Relaxed surfaces of SeNi7S32Ga16 (C2/m)

Miller indices refer to the conventional cell with roughly a = 12.7 Å, b = 14.5 Å, c = 12.1 Å, beta = 88.8°. A slab's termination, or an adsorbate's site, needn't be the most stable one. Unless it was free, the lattice is the bulk crystal's, which may come from another functional.

A (001) slab (16 Ga, 7 Ni, 32 S and 1 Se atoms, net moment 2 μB), relaxed in r2SCAN+rVV10:
56
Lattice="9.6081 0 0 1.2213 9.5316 0 0 0 23.117" pbc="T T F"
S 4.108 6.25 6.974
S 2.072 0.375 7.148
S 4.791 2.739 7.138
S 7.503 5.126 7.136
S 10.19 7.518 7.145
S 8.226 1.569 7.166
S 1.331 3.935 7.16
S 6.752 8.71 7.158
Ga 3.41 4.354 8.14
Ga 6.08 6.7 8.137
Ga 2.711 7.833 8.052
Ga 4.135 0.763 8.158
Ga 0.676 1.938 8.176
Ga 6.828 3.162 8.182
Ga 9.547 5.52 8.168
Ga 8.819 9.103 8.168
S 3.014 7.488 10.152
S 6.175 6.703 10.348
S 4.087 0.761 10.357
S 0.593 2.091 10.393
S 6.795 3.194 10.382
S 3.384 4.249 10.35
S 9.546 5.592 10.365
S 8.69 9.222 10.385
Ni 2.032 5.827 11.497
Ni 4.788 8.272 11.495
Se 0 0 11.558
Ni 6.042 1.259 11.622
Ni 2.682 2.31 11.558
Ni 8.798 3.705 11.62
Ni 5.415 4.766 11.558
Ni 8.148 7.221 11.559
S 2.14 0.31 12.732
S 4.034 6.338 12.735
S 10.236 7.44 12.724
S 4.654 2.829 12.769
S 1.284 3.939 12.752
S 7.445 5.283 12.767
S 6.742 8.771 12.76
S 7.815 2.044 12.965
Ga 2.011 0.428 14.949
Ga 1.283 4.012 14.949
Ga 4.002 6.37 14.935
Ga 10.154 7.593 14.941
Ga 4.75 2.832 14.98
Ga 7.419 5.178 14.977
Ga 6.694 8.768 14.958
Ga 8.118 1.699 15.065
S 4.077 0.822 15.959
S 0.64 2.013 15.972
S 3.326 4.406 15.981
S 9.498 5.596 15.957
S 6.038 6.792 15.979
S 2.603 7.963 15.951
S 8.757 9.156 15.969
S 6.722 3.281 16.143
